Relaxed surfaces of KZr5Se6 (P-6m2)

Miller indices refer to the conventional cell with roughly a = 3.6 Å, c = 22.8 Å. A slab's termination, or an adsorbate's site, needn't be the most stable one. Unless it was free, the lattice is the bulk crystal's, which may come from another functional.

A (0001) slab (2 K, 12 Se and 10 Zr atoms), relaxed in r2SCAN:
24
Lattice="3.6435 0 0 0 6.3108 0 0 0 38.0804" pbc="T T F"
K 1.822 1.076 7.984
Se 1.822 5.223 10.136
Se 0 2.137 10.173
Zr 1.822 3.172 11.846
Zr 0 6.288 11.809
Se 0 2.095 13.667
Se 1.822 5.263 13.67
Zr 1.822 3.153 15.445
Zr 0 6.309 15.448
Se 0 2.102 17.248
Se 1.822 5.256 17.248
Zr 1.822 3.153 19.04
Zr 0 6.308 19.04
Se 0 2.101 20.832
Se 1.822 5.257 20.833
Zr 1.822 3.153 22.632
Zr 0 6.308 22.636
Se 0 2.107 24.41
Se 1.822 5.25 24.413
Zr 0 0.017 26.235
Zr 1.822 3.133 26.272
Se 0 2.067 27.944
Se 1.822 5.293 27.907
K 0 4.231 30.097

A (0001) slab with Se2Zr beyond the crystal's formula (1 K, 8 Se and 6 Zr atoms), relaxed in r2SCAN:
15
Lattice="3.6435 0 0 -1.8218 3.1554 0 0 0 41.6619" pbc="T T F"
Se 0 2.104 7.867
Zr 0 0 9.473
Se 0 2.104 11.375
Zr 0 0 13.16
Se 0 2.104 14.941
Zr 0 0 16.763
Se 0 2.104 18.447
K 1.822 1.052 20.831
Se 0 2.104 23.215
Zr 0 0 24.899
Se 0 2.104 26.721
Zr 0 0 28.502
Se 0 2.104 30.286
Zr 0 0 32.189
Se 0 2.104 33.795

A (0001) slab with Se4Zr3 beyond the crystal's formula (1 K, 10 Se and 8 Zr atoms), relaxed in r2SCAN:
19
Lattice="3.6435 0 0 -1.8218 3.1554 0 0 0 48.8181" pbc="T T F"
Se 0 2.104 7.859
Zr 0 0 9.466
Se 0 2.104 11.368
Zr 0 0 13.142
Se 0 2.104 14.939
Zr 0 0 16.738
Se 0 2.104 18.516
Zr 0 0 20.342
Se 0 2.104 22.026
K 1.822 1.052 24.409
Se 0 2.104 26.792
Zr 0 0 28.476
Se 0 2.104 30.302
Zr 0 0 32.08
Se 0 2.104 33.879
Zr 0 0 35.676
Se 0 2.104 37.451
Zr 0 0 39.352
Se 0 2.104 40.96
